Relaxed structures from a DFT study of these cases:
- bis(tert-butylimido)bis(dimethylamido)molybdenum adsorbed on a full inhibitor layer of butanal (bound by butanal → C4H7O* + ½ H2; 4.0 per nm²) on bare W(110)
- the reaction [C4H7O]* + Mo(NtBu)2(NMe2)2 → NMe2* + [C4H7O]Mo(NtBu)2(NMe2)* (Mo(NtBu)2(NMe2)2 = bis(tert-butylimido)bis(dimethylamido)molybdenum) at a full inhibitor layer of butanal (bound by butanal → C4H7O* + ½ H2; 4.0 per nm²) on bare W(110)
- the reaction Mo(NtBu)2(NMe2)2 → Mo(NtBu)2(NMe2)* + NMe2* (Mo(NtBu)2(NMe2)2 = bis(tert-butylimido)bis(dimethylamido)molybdenum) at a full inhibitor layer of butanal (bound by butanal → C4H7O* + ½ H2; 4.0 per nm²) on bare W(110)
- the reaction Mo(NtBu)2(NMe2)2 → Mo(NtBu)(NMe2)2* + NtBu* (Mo(NtBu)2(NMe2)2 = bis(tert-butylimido)bis(dimethylamido)molybdenum) at a full inhibitor layer of butanal (bound by butanal → C4H7O* + ½ H2; 4.0 per nm²) on bare W(110)
- bis(tert-butylimido)bis(dimethylamido)molybdenum adsorbed on a full inhibitor layer of butanal (bound by butanal → C4H7O* + ½ H2; 4.0 per nm²), less one molecule per cell, on bare W(110)
- the reaction Mo(NtBu)2(NMe2)2 → Mo(NtBu)2(NMe2)* + NMe2* (Mo(NtBu)2(NMe2)2 = bis(tert-butylimido)bis(dimethylamido)molybdenum) at a full inhibitor layer of butanal (bound by butanal → C4H7O* + ½ H2; 4.0 per nm²), less one molecule per cell, on bare W(110)
- the reaction [C4H7O]* + Mo(NtBu)2(NMe2)2 → NMe2* + [C4H7O]Mo(NtBu)2(NMe2)* (Mo(NtBu)2(NMe2)2 = bis(tert-butylimido)bis(dimethylamido)molybdenum) at a full inhibitor layer of butanal (bound by butanal → C4H7O* + ½ H2; 4.0 per nm²), less one molecule per cell, on bare W(110)
- the reaction Mo(NtBu)2(NMe2)2 → Mo(NtBu)(NMe2)2* + NtBu* (Mo(NtBu)2(NMe2)2 = bis(tert-butylimido)bis(dimethylamido)molybdenum) at a full inhibitor layer of butanal (bound by butanal → C4H7O* + ½ H2; 4.0 per nm²), less one molecule per cell, on bare W(110)

They can include metastable forms and reference structures, such as a clean host or a free molecule. Learned potentials proposed many of the starting structures, and made any amorphous part.

A slab (C32H65MoN4O5W84), relaxed in r2SCAN+rVV10 with the first 42 atoms held:
191
Lattice="12.9382 0 0 -5.9863 11.47 0 0 0 30" pbc="T T F"
W 3.862 0.273 6
W 11.586 0.819 6
W 6.373 1.365 6
W 1.159 1.912 6
W 8.883 2.458 6
W 3.669 3.004 6
W -1.545 3.55 6
W 6.179 4.096 6
W 0.965 4.643 6
W 8.69 5.189 6
W 3.476 5.735 6
W -1.738 6.281 6
W 5.986 6.827 6
W 0.772 7.374 6
W 8.497 7.92 6
W 3.283 8.466 6
W -1.931 9.012 6
W 5.793 9.558 6
W 0.579 10.104 6
W -4.635 10.651 6
W 3.09 11.197 6
W 0 0 8.235
W 7.724 0.546 8.235
W 2.51 1.092 8.235
W 10.235 1.639 8.235
W 5.021 2.185 8.235
W -0.193 2.731 8.235
W 7.531 3.277 8.235
W 2.317 3.823 8.235
W 10.042 4.37 8.235
W 4.828 4.916 8.235
W -0.386 5.462 8.235
W 7.338 6.008 8.235
W 2.124 6.554 8.235
W -3.09 7.101 8.235
W 4.635 7.647 8.235
W -0.579 8.193 8.235
W 7.145 8.739 8.235
W 1.931 9.285 8.235
W -3.283 9.832 8.235
W 4.441 10.378 8.235
W -0.772 10.924 8.235
W 6.376 1.352 10.411
W 8.699 5.183 10.42
W -1.956 9.011 10.448
W 3.084 11.206 10.447
W 3.864 0.267 10.481
W 11.606 0.823 10.48
W 1.173 1.905 10.471
W 8.879 2.465 10.475
W 3.66 3.015 10.499
W -1.542 3.556 10.453
W 6.184 4.085 10.493
W 0.958 4.648 10.477
W 3.481 5.721 10.486
W -1.751 6.29 10.488
W 5.968 6.816 10.494
W 0.756 7.381 10.457
W 8.493 7.901 10.483
W 3.273 8.464 10.469
W 5.8 9.541 10.476
W 0.565 10.111 10.479
W -4.649 10.646 10.491
W 10.256 1.637 12.553
W 5.041 2.152 12.63
W 7.545 3.258 12.583
W -0.386 5.449 12.57
W 7.317 5.959 12.628
W -3.09 7.123 12.631
W 4.586 7.641 12.649
W 1.938 9.281 12.563
W -3.306 9.817 12.619
W -0.785 10.909 12.59
W 2.525 1.07 12.689
W 2.299 3.836 12.655
W 7.096 8.73 12.72
W 4.409 10.401 12.704
W -5.983 11.465 12.655
W 7.705 0.528 12.776
W -0.169 2.714 12.787
W 10.025 4.352 12.766
W 4.817 4.91 12.808
W 2.109 6.586 12.766
W -0.615 8.189 12.795
O 5.894 8.118 14.341
C 9.535 0.428 14.426
O 3.553 4.112 14.376
C -1.137 4.229 14.448
C 1.197 8.096 14.454
H 10.045 1.434 14.614
C 3.916 1.686 14.568
C 6.335 5.728 14.63
C 6.814 7.11 14.611
O 8.181 0.521 14.702
H 2.776 1.642 14.661
C 4.391 3.046 14.676
O 10.435 4.318 14.692
H -0.63 5.225 14.667
O -0.161 8.259 14.707
H 1.754 9.059 14.678
H 5.225 5.77 14.789
H -3.236 6.998 14.94
C 4.345 10.755 14.891
H 12.289 0.219 15.028
C -0.391 3.071 14.962
C 1.887 6.893 14.951
H -1.503 11.155 15.154
H -1.084 2.358 15.408
H 7.008 3.808 15.41
H 1.458 4.068 15.445
H 1.15 6.197 15.36
H 7.531 7.394 15.382
H -4.17 9.231 15.42
H 3.728 10.026 15.423
C 4.575 0.714 15.541
H 5.09 3.282 15.472
H 5.647 0.934 15.588
H 3.747 7.806 15.556
C 5.633 11.041 15.638
C 7.018 4.871 15.692
H 8.076 5.145 15.735
H 6.17 10.1 15.778
C 0.77 3.349 15.898
C 3.016 7.088 15.944
H -1.786 7.44 15.866
H 1.347 2.426 16.027
C -2.788 7.017 15.98
H 3.546 6.136 16.054
H -2.734 5.977 16.293
C -3.748 9.167 16.442
H -2.769 9.663 16.409
H 2.89 0.567 16.907
C 3.959 0.791 16.937
H 10.865 1.207 16.854
N -3.624 7.786 16.861
C 11.387 0.257 16.982
H 5.309 4.805 17.043
C 6.365 5.091 17.054
H -4.404 9.72 17.117
H -0.28 4.77 17.167
H 2.01 8.52 17.234
C 0.322 3.859 17.265
H 6.42 6.15 17.322
C 2.508 7.549 17.31
H 4.08 1.794 17.355
H 12.327 0.454 17.505
H 10.35 3.605 17.54
H 4.434 0.079 17.616
H 4.777 11.097 17.621
H 8.616 3.356 17.727
H 1.781 6.837 17.712
H -0.292 3.115 17.778
H 6.866 4.53 17.842
H 1.178 4.09 17.906
H 3.324 7.643 18.031
C 9.571 3.326 18.251
H 5.53 8.62 18.411
H 9.748 2.3 18.584
H -0.826 6.865 18.646
Mo -3.661 7.364 18.802
N 9.451 5.625 18.983
H -0.108 8.444 18.981
H 6.113 10.068 19.239
C -0.783 7.675 19.376
C 5.677 9.081 19.391
C 9.573 4.273 19.457
N 7.864 8.106 19.541
H -1.201 4.408 19.558
H 5.812 6.331 19.558
N -2.104 8.227 19.612
H 7.458 4.043 19.906
H 4.703 9.198 19.873
C -2.034 4.153 20.213
C 6.614 8.224 20.246
H -1.436 10.137 20.183
H -0.342 7.279 20.302
C 8.421 3.924 20.404
C 5.996 6.848 20.501
H 11.047 3.133 20.578
C -2.082 9.328 20.551
H 8.512 2.889 20.744
H -3.085 9.722 20.696
H 5.047 6.951 21.032
H -2.026 4.836 21.065
H 6.669 6.235 21.101
H 8.439 4.579 21.276
H 7.332 9.909 21.41
H -1.682 9.009 21.524
C 6.889 8.927 21.581
H 5.959 9.058 22.139
H 7.58 8.335 22.185

A slab (C32H65MoN4O5W84), relaxed in r2SCAN+rVV10 with the first 42 atoms held:
191
Lattice="12.9382 0 0 -5.9863 11.47 0 0 0 30" pbc="T T F"
W 3.862 0.273 6
W 11.586 0.819 6
W 6.373 1.365 6
W 1.159 1.912 6
W 8.883 2.458 6
W 3.669 3.004 6
W -1.545 3.55 6
W 6.179 4.096 6
W 0.965 4.643 6
W 8.69 5.189 6
W 3.476 5.735 6
W -1.738 6.281 6
W 5.986 6.827 6
W 0.772 7.374 6
W 8.497 7.92 6
W 3.283 8.466 6
W -1.931 9.012 6
W 5.793 9.558 6
W 0.579 10.104 6
W -4.635 10.651 6
W 3.09 11.197 6
W 0 0 8.235
W 7.724 0.546 8.235
W 2.51 1.092 8.235
W 10.235 1.639 8.235
W 5.021 2.185 8.235
W -0.193 2.731 8.235
W 7.531 3.277 8.235
W 2.317 3.823 8.235
W 10.042 4.37 8.235
W 4.828 4.916 8.235
W -0.386 5.462 8.235
W 7.338 6.008 8.235
W 2.124 6.554 8.235
W -3.09 7.101 8.235
W 4.635 7.647 8.235
W -0.579 8.193 8.235
W 7.145 8.739 8.235
W 1.931 9.285 8.235
W -3.283 9.832 8.235
W 4.441 10.378 8.235
W -0.772 10.924 8.235
W 6.376 1.351 10.411
W 8.699 5.183 10.419
W -1.956 9.01 10.448
W 3.084 11.206 10.447
W 3.864 0.267 10.481
W 11.607 0.823 10.481
W 1.172 1.906 10.47
W 8.879 2.464 10.476
W 3.66 3.015 10.498
W -1.543 3.556 10.453
W 6.184 4.084 10.491
W 0.957 4.648 10.476
W 3.482 5.721 10.485
W -1.751 6.289 10.487
W 5.968 6.814 10.495
W 0.756 7.381 10.455
W 8.492 7.9 10.482
W 3.274 8.465 10.469
W 5.799 9.541 10.476
W 0.565 10.111 10.478
W -4.648 10.646 10.491
W 10.256 1.636 12.555
W 5.039 2.153 12.627
W 7.544 3.257 12.582
W -0.387 5.445 12.572
W 7.318 5.958 12.627
W -3.089 7.119 12.629
W 1.941 9.282 12.562
W -3.306 9.817 12.619
W -0.784 10.909 12.59
W 2.524 1.071 12.687
W 2.297 3.835 12.653
W 4.588 7.641 12.651
W 7.095 8.731 12.716
W 4.409 10.402 12.71
W -5.983 11.463 12.653
W 7.706 0.527 12.777
W -0.17 2.713 12.79
W 10.026 4.35 12.765
W 4.815 4.908 12.808
W 2.109 6.585 12.762
W -0.614 8.187 12.789
O 5.903 8.107 14.342
C 9.537 0.426 14.435
O 3.545 4.116 14.376
C 1.193 8.096 14.447
C -1.143 4.223 14.453
H 10.046 1.43 14.626
C 3.919 1.691 14.563
C 6.334 5.717 14.631
C 6.819 7.096 14.617
O 8.181 0.521 14.703
H 2.78 1.637 14.66
C 4.386 3.053 14.673
O 10.429 4.31 14.692
H -0.635 5.216 14.675
O -0.163 8.262 14.703
H 1.753 9.057 14.672
H 5.223 5.763 14.788
C 1.885 6.893 14.943
H -3.258 6.965 14.909
C 4.345 10.751 14.902
H 12.27 0.24 15.042
C -0.401 3.063 14.969
H -1.469 11.165 15.139
H -4.13 9.221 15.302
H -1.097 2.355 15.421
H 7.001 3.78 15.364
H 1.449 4.06 15.443
H 1.148 6.198 15.357
H 7.535 7.38 15.388
H 3.727 10.022 15.431
C 4.59 0.724 15.532
H 5.083 3.289 15.47
H 3.746 7.809 15.538
H 5.658 0.96 15.583
C 5.64 11.028 15.641
C 7.012 4.835 15.675
H 8.07 5.106 15.728
H 6.193 10.091 15.734
H -1.771 7.379 15.796
C 0.765 3.34 15.901
C -2.788 7.004 15.938
C 3.013 7.098 15.935
H 1.343 2.417 16.025
H 3.541 6.147 16.059
H -2.694 9.671 16.234
H -2.773 5.975 16.288
C -3.681 9.199 16.317
N -3.58 7.839 16.799
H 2.902 0.554 16.892
C 3.97 0.783 16.927
C 11.422 0.183 17.021
H 10.849 1.112 16.957
H 5.274 4.843 16.99
C 6.353 5.014 17.042
H -4.311 9.8 16.977
H -0.275 4.761 17.181
H 1.988 8.543 17.192
C 0.328 3.851 17.273
C 2.499 7.581 17.29
H 4.085 1.782 17.355
H 6.512 6.033 17.402
H 12.378 0.409 17.502
H 4.446 0.066 17.599
H 10.425 3.678 17.686
H 1.781 6.869 17.705
H 4.88 10.97 17.67
H -0.278 3.105 17.793
H 8.669 3.591 17.765
H 6.764 4.33 17.784
H 1.192 4.082 17.902
H 3.313 7.701 18.007
C 9.581 3.489 18.35
H 5.642 8.741 18.426
H 9.645 2.46 18.715
Mo -3.536 7.539 18.76
H -0.675 6.844 18.931
N 9.594 5.811 19.017
H 0.101 8.433 19
H 5.592 7.151 19.204
C 5.606 8.227 19.389
C 9.595 4.468 19.532
C -0.643 7.785 19.479
N 8.017 8.349 19.485
N -1.947 8.422 19.486
H -1.18 4.425 19.712
H 6.795 10.69 19.651
H -1.18 10.358 19.782
H 7.456 4.46 19.895
H 4.681 8.504 19.9
C 6.821 8.604 20.242
C -1.928 9.678 20.21
H -2.901 10.161 20.163
C -2.055 4.271 20.344
C 8.379 4.241 20.434
H -0.298 7.58 20.503
C 6.783 10.102 20.569
H 8.346 3.206 20.781
H 10.924 3.259 20.753
H 5.877 10.347 21.129
H -2.017 4.985 21.169
H -5.29 10.381 21.172
H 8.431 4.898 21.304
H 6.851 6.719 21.303
H -1.659 9.521 21.264
C 6.828 7.784 21.535
H 5.934 7.993 22.129
H 7.708 8.027 22.132

A slab (C32H65MoN4O5W84), relaxed in r2SCAN+rVV10 with the first 42 atoms held:
191
Lattice="12.9382 0 0 -5.9863 11.47 0 0 0 30" pbc="T T F"
W 3.862 0.273 6
W 11.586 0.819 6
W 6.373 1.365 6
W 1.159 1.912 6
W 8.883 2.458 6
W 3.669 3.004 6
W -1.545 3.55 6
W 6.179 4.096 6
W 0.965 4.643 6
W 8.69 5.189 6
W 3.476 5.735 6
W -1.738 6.281 6
W 5.986 6.827 6
W 0.772 7.374 6
W 8.497 7.92 6
W 3.283 8.466 6
W -1.931 9.012 6
W 5.793 9.558 6
W 0.579 10.104 6
W -4.635 10.651 6
W 3.09 11.197 6
W 0 0 8.235
W 7.724 0.546 8.235
W 2.51 1.092 8.235
W 10.235 1.639 8.235
W 5.021 2.185 8.235
W -0.193 2.731 8.235
W 7.531 3.277 8.235
W 2.317 3.823 8.235
W 10.042 4.37 8.235
W 4.828 4.916 8.235
W -0.386 5.462 8.235
W 7.338 6.008 8.235
W 2.124 6.554 8.235
W -3.09 7.101 8.235
W 4.635 7.647 8.235
W -0.579 8.193 8.235
W 7.145 8.739 8.235
W 1.931 9.285 8.235
W -3.283 9.832 8.235
W 4.441 10.378 8.235
W -0.772 10.924 8.235
W 6.372 1.356 10.415
W 1.194 1.906 10.445
W 8.693 5.197 10.398
W -1.937 8.996 10.448
W 3.869 0.269 10.486
W 11.588 0.832 10.507
W 8.884 2.446 10.487
W 3.671 3.02 10.489
W -1.551 3.564 10.464
W 6.182 4.089 10.48
W 0.959 4.65 10.501
W 3.474 5.735 10.496
W -1.734 6.29 10.483
W 5.962 6.824 10.487
W 0.758 7.373 10.482
W 8.499 7.908 10.459
W 3.273 8.477 10.486
W 5.793 9.55 10.467
W 0.582 10.108 10.475
W -4.64 10.646 10.469
W 3.091 11.211 10.472
W 7.503 3.249 12.548
W 9.98 4.414 12.616
W 7.322 5.988 12.629
W -3.102 7.124 12.599
W 4.592 7.665 12.647
W 1.899 9.272 12.587
W -3.364 9.796 12.629
W -0.743 10.913 12.554
W 6.925 11.444 12.583
W 2.607 1.06 12.7
W 10.226 1.673 12.66
W 5.039 2.163 12.72
W -0.073 2.702 12.738
W 2.341 3.76 12.658
W -0.414 5.384 12.656
W 7.084 8.749 12.699
W 7.7 0.544 12.803
W 4.84 4.923 12.8
W 2.089 6.595 12.774
W -0.649 8.147 12.753
W 4.395 10.449 12.78
O 10.456 3.383 14.314
C -1.107 3.778 14.418
O 3.502 4.329 14.377
O 5.966 8.184 14.36
N -3.366 11.074 14.354
C 9.404 0.341 14.55
C 1.185 8.04 14.484
C 4.597 3.508 14.632
C 6.955 7.227 14.582
H 0.619 0.166 14.721
O 8.023 0.453 14.738
C 6.52 5.838 14.708
H -1.252 10.844 14.701
H 1.676 9.01 14.759
H 9.908 1.26 14.905
C 4.475 2.077 14.875
H -0.977 4.778 14.89
O -0.209 8.146 14.887
C -0.267 2.705 14.964
H 5.454 5.844 14.988
C 1.94 6.864 14.965
C 4.102 10.575 14.978
H 3.448 1.806 15.14
C -2.232 10.717 15.199
C -4.539 11.099 15.211
H -0.893 1.891 15.323
H 5.284 3.99 15.316
H 7.442 3.954 15.301
H 7.731 7.579 15.261
H 1.259 6.101 15.357
H 4.045 7.241 15.403
H 3.382 9.849 15.355
H 11.927 0.009 15.547
H -2.313 9.677 15.51
H -4.888 10.104 15.498
H 1.809 2.691 15.603
C 7.384 4.997 15.645
H 8.412 5.363 15.559
H 6.391 2.239 15.831
H 5.784 0.638 15.898
C 3.097 7.123 15.932
C 5.466 1.675 15.973
C 0.835 3.035 15.958
C 5.235 10.767 15.968
H 1.653 0.218 16.114
H 0.936 4.123 16.054
H 5.774 9.822 16.077
H -2.185 11.344 16.095
H -2.396 5.712 16.32
H 2.922 8.082 16.433
H 3.402 5.067 16.543
Mo -0.594 7.81 16.882
H -1.762 4.23 17.021
C 3.235 6.044 16.997
H 8.198 8.867 16.955
C 6.919 5.037 17.1
H 10.26 0.774 17.246
H 5.972 4.512 17.23
C -1.941 5.291 17.222
H 1.908 10.701 17.209
H 0.534 1.322 17.259
C 0.571 2.41 17.327
C 4.795 11.285 17.336
C 4.881 1.965 17.357
H 4.479 2.98 17.408
H 6.763 6.066 17.43
N -0.7 5.978 17.548
N -2.122 8.433 17.466
H 4.053 1.289 17.59
H 2.322 5.98 17.593
H 8.476 7.251 17.617
H -0.392 2.72 17.736
H 4.065 6.26 17.675
H 7.652 4.568 17.763
H 4.118 10.589 17.825
H -3.446 10.816 17.819
C 8.438 8.312 17.86
N 0.689 8.477 17.851
H 1.356 2.672 18.043
H -2.668 5.374 18.043
H 0.378 11.112 17.987
H 5.656 11.434 17.994
H 5.63 1.86 18.146
C 1.387 10.739 18.167
H 3.312 8.69 18.288
C -3.153 8.757 18.43
H 7.639 8.481 18.586
H 0.124 4.456 18.745
C -3.181 10.261 18.717
C -0.131 5.515 18.802
C 1.304 9.355 18.82
H 1.909 11.441 18.822
H 0.767 6.081 19.039
H -2.211 10.616 19.064
C 2.687 8.796 19.172
H -2.947 6.907 19.543
H -3.927 10.48 19.485
H -0.852 5.643 19.623
H 2.589 7.814 19.638
C -2.895 7.98 19.729
H 3.186 9.465 19.877
H -0.515 9.843 19.89
H -1.915 8.214 20.139
C 0.471 9.435 20.099
H -3.657 8.237 20.468
H 0.357 8.446 20.548
H 0.967 10.086 20.822

A slab (C32H65MoN4O5W84), relaxed in r2SCAN+rVV10 with the first 42 atoms held:
191
Lattice="12.9382 0 0 -5.9863 11.47 0 0 0 30" pbc="T T F"
W 3.862 0.273 6
W 11.586 0.819 6
W 6.373 1.365 6
W 1.159 1.912 6
W 8.883 2.458 6
W 3.669 3.004 6
W -1.545 3.55 6
W 6.179 4.096 6
W 0.965 4.643 6
W 8.69 5.189 6
W 3.476 5.735 6
W -1.738 6.281 6
W 5.986 6.827 6
W 0.772 7.374 6
W 8.497 7.92 6
W 3.283 8.466 6
W -1.931 9.012 6
W 5.793 9.558 6
W 0.579 10.104 6
W -4.635 10.651 6
W 3.09 11.197 6
W 0 0 8.235
W 7.724 0.546 8.235
W 2.51 1.092 8.235
W 10.235 1.639 8.235
W 5.021 2.185 8.235
W -0.193 2.731 8.235
W 7.531 3.277 8.235
W 2.317 3.823 8.235
W 10.042 4.37 8.235
W 4.828 4.916 8.235
W -0.386 5.462 8.235
W 7.338 6.008 8.235
W 2.124 6.554 8.235
W -3.09 7.101 8.235
W 4.635 7.647 8.235
W -0.579 8.193 8.235
W 7.145 8.739 8.235
W 1.931 9.285 8.235
W -3.283 9.832 8.235
W 4.441 10.378 8.235
W -0.772 10.924 8.235
W 6.372 1.358 10.431
W 1.19 1.906 10.432
W 8.692 5.212 10.415
W 5.773 9.559 10.436
W 3.869 0.26 10.493
W 11.587 0.826 10.505
W 8.88 2.446 10.486
W 3.67 3.015 10.477
W -1.551 3.556 10.457
W 6.19 4.102 10.484
W 0.963 4.64 10.495
W 3.468 5.735 10.479
W -1.714 6.281 10.454
W 5.962 6.836 10.481
W 0.754 7.375 10.473
W 8.485 7.913 10.487
W 3.28 8.481 10.489
W -1.948 8.993 10.486
W 0.583 10.112 10.474
W -4.636 10.641 10.491
W 3.091 11.213 10.475
W 12.906 0.002 12.582
W 7.529 3.288 12.555
W 10.016 4.367 12.601
W -3.048 7.051 12.607
W 4.629 7.675 12.641
W 1.929 9.293 12.588
W -0.755 10.91 12.569
W 2.604 1.066 12.669
W 10.242 1.642 12.661
W -0.057 2.712 12.734
W 2.362 3.739 12.679
W 4.823 4.94 12.699
W -0.397 5.382 12.652
W 7.339 6.025 12.719
W 2.033 6.576 12.706
W -0.62 8.142 12.728
W 7.063 8.775 12.664
W 7.71 0.541 12.806
W 5.052 2.182 12.753
W -3.395 9.835 12.763
W 4.416 10.407 12.81
O 10.468 3.322 14.305
O 3.545 4.411 14.346
C 8.472 7.252 14.341
C -1.11 3.752 14.435
O 8.217 8.648 14.386
N -3.191 11.225 14.414
C 1.327 8.012 14.457
C 9.476 0.367 14.56
C 4.736 3.713 14.58
H -3.365 7.073 14.646
H -1.017 11.097 14.623
O 8.09 0.499 14.729
H 1.784 9.013 14.699
H 4.346 6.952 14.785
H 0.866 0.395 14.917
C 4.725 2.293 14.943
H -1.021 4.748 14.92
C 7.547 6.291 14.95
C 2.145 6.874 14.899
O -0.056 8.074 14.865
H 9.989 1.259 14.954
C -0.237 2.694 14.962
C 4.083 10.556 14.991
H 7.789 4.143 15.113
H 5.442 4.336 15.145
C -1.977 10.898 15.16
H -0.827 1.854 15.327
H 3.724 1.998 15.263
H 1.58 6.108 15.434
H 3.294 9.953 15.439
H 6.129 11.065 15.365
C -4.266 11.371 15.39
H 1.855 2.706 15.515
H 9.205 5.039 15.505
H 6.706 6.755 15.465
C 3.509 7.156 15.512
H -1.997 9.861 15.495
C 8.118 5.055 15.638
H 6.685 2.526 15.793
H 3.605 8.21 15.773
H -4.589 10.424 15.818
C 0.896 3.05 15.911
C 5.295 10.61 15.901
H 4.119 0.07 16.04
H 6.074 0.928 15.965
C 5.767 1.972 16.006
H 0.995 4.141 15.966
H 5.623 9.582 16.102
H 2.057 0.565 16.191
H 3.728 5.249 16.517
C 3.804 6.312 16.744
H -4.536 8.86 16.771
Mo -0.437 7.839 16.851
H 10.892 0.963 17.032
H -1.392 4.271 17.04
H -2.37 5.735 17.044
C 7.759 4.879 17.109
H 4.801 6.522 17.142
H 0.534 1.376 17.242
H 1.86 11.006 17.197
C 5.064 11.366 17.211
C 0.709 2.45 17.307
H 6.681 4.961 17.266
N -2.045 8.341 17.341
C 5.248 2.319 17.402
H 4.899 3.354 17.444
H 8.069 3.888 17.454
H 3.076 6.543 17.523
C -1.569 5.214 17.566
N -0.375 6.045 17.61
H 4.399 1.681 17.673
H 8.246 5.617 17.746
H -3.09 10.885 17.733
H 4.184 10.993 17.731
H -0.146 2.872 17.835
H 8.275 7.48 17.842
C -4.428 8.541 17.805
N 0.788 8.657 17.779
H 1.598 2.605 17.926
H 3.401 8.975 17.905
H 5.921 11.268 17.883
H 1.29 4.807 18.055
H 0.373 11.267 18.112
H 6.018 2.194 18.166
C 1.41 10.939 18.189
C -3.009 8.799 18.325
H 7.782 9.075 18.421
C 0.644 5.553 18.523
H -1.909 4.976 18.584
C -2.815 10.293 18.602
C 1.46 9.508 18.732
H -1.776 10.509 18.849
H 7.926 0.148 18.863
H 1.268 6.377 18.858
C 2.905 9.016 18.874
H 2.926 8.018 19.315
H 0.171 5.085 19.397
H -2.915 6.934 19.428
H -3.447 10.601 19.438
H 3.465 9.689 19.527
C -2.795 8.001 19.619
H -1.797 8.172 20.021
H -0.244 9.813 20.047
C 0.774 9.431 20.099
H -3.535 8.303 20.365
H 0.742 8.399 20.453
H 1.33 10.028 20.825

A slab (C20H35O5W84), relaxed in r2SCAN+rVV10 with the first 42 atoms held:
144
Lattice="12.9382 0 0 -5.9863 11.47 0 0 0 25" pbc="T T F"
W 3.862 0.273 6
W 11.586 0.819 6
W 6.373 1.365 6
W 1.159 1.912 6
W 8.883 2.458 6
W 3.669 3.004 6
W -1.545 3.55 6
W 6.179 4.096 6
W 0.965 4.643 6
W 8.69 5.189 6
W 3.476 5.735 6
W -1.738 6.281 6
W 5.986 6.827 6
W 0.772 7.374 6
W 8.497 7.92 6
W 3.283 8.466 6
W -1.931 9.012 6
W 5.793 9.558 6
W 0.579 10.104 6
W -4.635 10.651 6
W 3.09 11.197 6
W 0 0 8.235
W 7.724 0.546 8.235
W 2.51 1.092 8.235
W 10.235 1.639 8.235
W 5.021 2.185 8.235
W -0.193 2.731 8.235
W 7.531 3.277 8.235
W 2.317 3.823 8.235
W 10.042 4.37 8.235
W 4.828 4.916 8.235
W -0.386 5.462 8.235
W 7.338 6.008 8.235
W 2.124 6.554 8.235
W -3.09 7.101 8.235
W 4.635 7.647 8.235
W -0.579 8.193 8.235
W 7.145 8.739 8.235
W 1.931 9.285 8.235
W -3.283 9.832 8.235
W 4.441 10.378 8.235
W -0.772 10.924 8.235
W 6.371 1.352 10.428
W 8.68 5.208 10.424
W 5.772 9.566 10.432
W 3.864 0.252 10.484
W 11.585 0.83 10.51
W 1.185 1.891 10.453
W 8.874 2.449 10.489
W 3.655 3.004 10.474
W -1.552 3.555 10.461
W 6.182 4.103 10.503
W 0.958 4.641 10.485
W 3.479 5.717 10.476
W -1.707 6.286 10.457
W 5.974 6.839 10.474
W 0.766 7.373 10.469
W 8.48 7.906 10.483
W 3.282 8.47 10.488
W -1.954 8.998 10.476
W 0.565 10.105 10.495
W -4.646 10.64 10.48
W 3.086 11.214 10.467
W 12.922 0.005 12.634
W 2.495 0.973 12.646
W 7.508 3.3 12.595
W 9.993 4.376 12.622
W -0.383 5.378 12.624
W -3.035 7.028 12.603
W 4.627 7.636 12.618
W 7.057 8.769 12.624
W 1.941 9.281 12.575
W -0.812 10.879 12.614
W 10.244 1.653 12.658
W 5.059 2.143 12.656
W 2.353 3.8 12.671
W 4.845 4.981 12.665
W -3.338 9.785 12.704
W 7.72 0.544 12.796
W -0.044 2.697 12.75
W 7.337 6.01 12.787
W 2.098 6.529 12.763
W -0.59 8.151 12.825
W 4.423 10.404 12.766
O 3.897 3.674 14.125
O 10.526 3.359 14.309
C 8.528 7.332 14.331
O 8.348 8.75 14.275
C -1.059 3.828 14.415
C 9.475 0.34 14.542
C 3.993 1.294 14.523
C 1.229 8.051 14.45
O 8.092 0.434 14.725
H 2.854 1.3 14.653
C 4.597 2.6 14.714
H -3.328 7.118 14.661
O -0.13 8.138 14.74
H 1.729 9.052 14.656
H -0.961 10.78 14.701
H 9.973 1.267 14.887
H -0.997 4.837 14.882
C 2.018 6.909 14.95
C 4.192 10.579 14.948
C -0.148 2.811 14.96
C 7.544 6.477 14.989
H 3.978 7.819 15.157
H 6.199 11.364 15.179
C 4.633 0.169 15.324
H -0.701 1.979 15.395
H 1.537 4.081 15.398
H 6.697 7.038 15.384
H 3.511 9.885 15.437
H 8.903 4.896 15.522
H 1.368 6.212 15.486
H 5.22 2.886 15.555
H 4.436 5.44 15.581
C 5.481 10.734 15.739
H 5.533 0.545 15.82
C 3.257 7.247 15.771
H 5.968 9.756 15.807
H -3.181 10.575 15.788
C 0.968 3.272 15.872
H 1.676 2.448 16.007
C 8.047 5.423 15.955
H 7.267 4.665 16.086
C -2.309 10.98 16.309
C 3.967 6.04 16.362
H 2.973 7.926 16.59
H -1.817 10.163 16.838
H 3.268 5.398 16.905
H 3.328 0.243 17.042
H 10.807 0.843 17.087
H -0.218 4.586 17.141
H 4.748 6.354 17.059
C 5.28 11.323 17.135
C 0.455 3.73 17.237
H 9.224 6.765 17.195
C 8.429 6.022 17.309
H -0.1 2.928 17.731
H 4.62 10.683 17.726
H 6.23 11.414 17.667
H 7.575 6.521 17.772
H 1.278 4.024 17.892
H 8.785 5.252 17.996
